Relaxed structures from a DFT study of a free-standing 0.78 nm thick (111) film of IrAl (Pm-3m); 9 atomic layers, both faces Al-terminated

They can include metastable forms, forms that only their symmetry keeps from distorting, and reference structures, such as a clean host or a free molecule. Many lattices were held, and may come from another functional.

A film (5 Al and 4 Ir atoms), relaxed in PBEsol:
9
Lattice="4.2342 0 0 2.1171 3.6669 0 0 0 21.9" pbc="T T F"
Al 2.117 1.222 7.606
Ir 4.234 2.445 8.441
Al 0 0 9.073
Ir 2.117 1.222 10.166
Al 4.234 2.445 10.95
Ir 0 0 11.734
Al 2.117 1.222 12.827
Ir 4.234 2.445 13.459
Al 0 0 14.294

A film (5 Al and 4 Ir atoms), relaxed in r2SCAN:
9
Lattice="4.2342 0 0 2.1171 3.6669 0 0 0 21.9" pbc="T T F"
Al 2.117 1.222 7.607
Ir 4.234 2.445 8.435
Al 0 0 9.068
Ir 2.117 1.222 10.165
Al 4.234 2.445 10.95
Ir 0 0 11.735
Al 2.117 1.222 12.832
Ir 4.234 2.445 13.465
Al 0 0 14.293
